Relaxed crystal structures

NaBaPtH3 (P63/mmc), relaxed in r2SCAN:
{"group": "P6_3/mmc", "cell": {"a": 6.067, "c": 6.174}, "sites": [["Na", "2a", 0, 0, 0], ["Ba", "2c", "1/3", "2/3", 0.25], ["Pt", "2d", "1/3", "2/3", 0.75], ["H", "6h", 0.8281, 0.6562, 0.25]]}

Na2BaTiS4 (I-42d), relaxed in PBEsol:
{"group": "I-42d", "cell": {"a": 9.813, "c": 7.875}, "sites": [["Ti", "4a", 0, 0, 0], ["Ba", "4b", 0, 0, 0.5], ["Na", "8d", 0.7856, 0.25, 0.125], ["S", "16e", 0.1825, 0.0386, 0.1665]]}

Na2BaZrS4 (I-42d), relaxed in r2SCAN:
{"group": "I-42d", "cell": {"a": 10.092, "c": 8.193}, "sites": [["Zr", "4a", 0, 0, 0], ["Ba", "4b", 0, 0, 0.5], ["Na", "8d", 0.7736, 0.25, 0.125], ["S", "16e", 0.1911, 0.0368, 0.168]]}
